Relaxed structures: Ag(001) on V-ended V2AlC(0001) (211 MAX structure)

The metal film is strained to fit the substrate, and the learned potential PET-MAD placed it. DFT then relaxed the substrate's upper half and the film's two nearest planes, with the rest of the film rigid.

The substrate's slab alone (24 Al, 24 C and 48 V atoms), relaxed in r2SCAN+rVV10:
96
Lattice="-8.6399 0 0 2.88 -9.9765 0 0 0 30.7982" pbc="T T F"
Al -5.759 -8.315 5.5
Al -2.879 -8.315 5.5
Al 0.001 -8.315 5.5
Al -4.319 -5.821 5.5
Al -1.439 -5.821 5.5
Al 1.441 -5.821 5.5
Al -5.759 -3.327 5.5
Al -2.879 -3.327 5.5
Al 0.001 -3.327 5.5
Al -7.199 -0.833 5.5
Al -4.319 -0.833 5.5
Al -1.439 -0.833 5.5
V -4.32 -9.145 7.651
V -1.44 -9.145 7.651
V 1.44 -9.145 7.651
V -5.76 -6.651 7.651
V -2.88 -6.651 7.651
V 0 -6.651 7.651
V -7.2 -4.157 7.651
V -4.32 -4.157 7.651
V -1.44 -4.157 7.651
V -5.76 -1.663 7.651
V -2.88 -1.663 7.651
V 0 -1.663 7.651
C -4.32 -7.482 8.779
C -1.44 -7.482 8.779
C 1.44 -7.482 8.779
C -5.76 -4.988 8.779
C -2.88 -4.988 8.779
C 0 -4.988 8.779
C -7.2 -2.494 8.779
C -4.32 -2.494 8.779
C -1.44 -2.494 8.779
C -5.76 0 8.779
C -2.88 0 8.779
C 0 0 8.779
V -5.76 -8.314 9.905
V -2.88 -8.314 9.905
V 0 -8.314 9.905
V -4.32 -5.82 9.905
V -1.44 -5.82 9.905
V 1.44 -5.82 9.905
V -5.76 -3.326 9.905
V -2.88 -3.326 9.905
V 0 -3.326 9.905
V -7.2 -0.831 9.905
V -4.32 -0.831 9.905
V -1.44 -0.831 9.905
Al -4.32 -9.145 12.056
Al -1.44 -9.145 12.056
Al 1.44 -9.145 12.056
Al -5.76 -6.651 12.056
Al -2.88 -6.651 12.056
Al 0 -6.651 12.056
Al -7.2 -4.157 12.056
Al -4.32 -4.157 12.056
Al -1.44 -4.157 12.056
Al -5.76 -1.663 12.056
Al -2.88 -1.663 12.056
Al 0 -1.663 12.056
V -5.762 -8.315 14.214
V -2.882 -8.315 14.214
V -0.002 -8.315 14.214
V -4.322 -5.821 14.214
V -1.442 -5.821 14.214
V 1.438 -5.821 14.214
V -5.762 -3.327 14.214
V -2.882 -3.327 14.214
V -0.002 -3.327 14.214
V -7.202 -0.833 14.214
V -4.322 -0.833 14.214
V -1.442 -0.833 14.214
C -4.322 -7.484 15.363
C -1.442 -7.484 15.363
C 1.438 -7.484 15.363
C -5.762 -4.99 15.363
C -2.882 -4.99 15.363
C -0.002 -4.99 15.363
C -7.202 -2.496 15.363
C -4.322 -2.496 15.363
C -1.442 -2.496 15.363
C -5.762 -0.002 15.363
C -2.882 -0.002 15.363
C -0.002 -0.002 15.363
V -4.322 -9.148 16.409
V -1.442 -9.148 16.409
V 1.438 -9.148 16.409
V -5.762 -6.653 16.409
V -2.882 -6.653 16.409
V -0.002 -6.653 16.409
V -7.202 -4.159 16.409
V -4.322 -4.159 16.409
V -1.442 -4.159 16.409
V -5.762 -1.665 16.409
V -2.882 -1.665 16.409
V -0.002 -1.665 16.409

The strained film alone (44 Ag atoms), relaxed in r2SCAN+rVV10:
44
Lattice="-8.6399 0 0 2.88 -9.9765 0 0 0 30.7982" pbc="T T F"
Ag -2.731 -9.404 18.471
Ag -5.349 -8.497 18.471
Ag 0.672 -7.59 18.471
Ag -1.946 -6.684 18.471
Ag -4.564 -5.777 18.471
Ag -7.182 -4.87 18.471
Ag -1.16 -3.963 18.471
Ag -3.778 -3.056 18.471
Ag -6.397 -2.149 18.471
Ag -0.375 -1.242 18.471
Ag -2.993 -0.335 18.471
Ag 1.59 -9.405 20.593
Ag -1.028 -8.498 20.593
Ag -3.647 -7.591 20.593
Ag -6.265 -6.684 20.593
Ag -0.243 -5.777 20.593
Ag -2.861 -4.87 20.593
Ag -5.479 -3.963 20.593
Ag 0.543 -3.056 20.593
Ag -2.076 -2.149 20.593
Ag -4.694 -1.242 20.593
Ag -7.312 -0.335 20.593
Ag -2.729 -9.405 22.758
Ag -5.348 -8.498 22.758
Ag 0.674 -7.591 22.758
Ag -1.944 -6.684 22.758
Ag -4.562 -5.777 22.758
Ag -7.18 -4.87 22.758
Ag -1.158 -3.963 22.758
Ag -3.777 -3.056 22.758
Ag -6.395 -2.149 22.758
Ag -0.373 -1.242 22.758
Ag -2.991 -0.335 22.758
Ag 1.591 -9.405 24.796
Ag -1.028 -8.498 24.796
Ag -3.646 -7.591 24.796
Ag -6.264 -6.684 24.796
Ag -0.242 -5.777 24.796
Ag -2.86 -4.87 24.796
Ag -5.478 -3.963 24.796
Ag 0.543 -3.056 24.796
Ag -2.075 -2.149 24.796
Ag -4.693 -1.242 24.796
Ag -7.311 -0.335 24.796
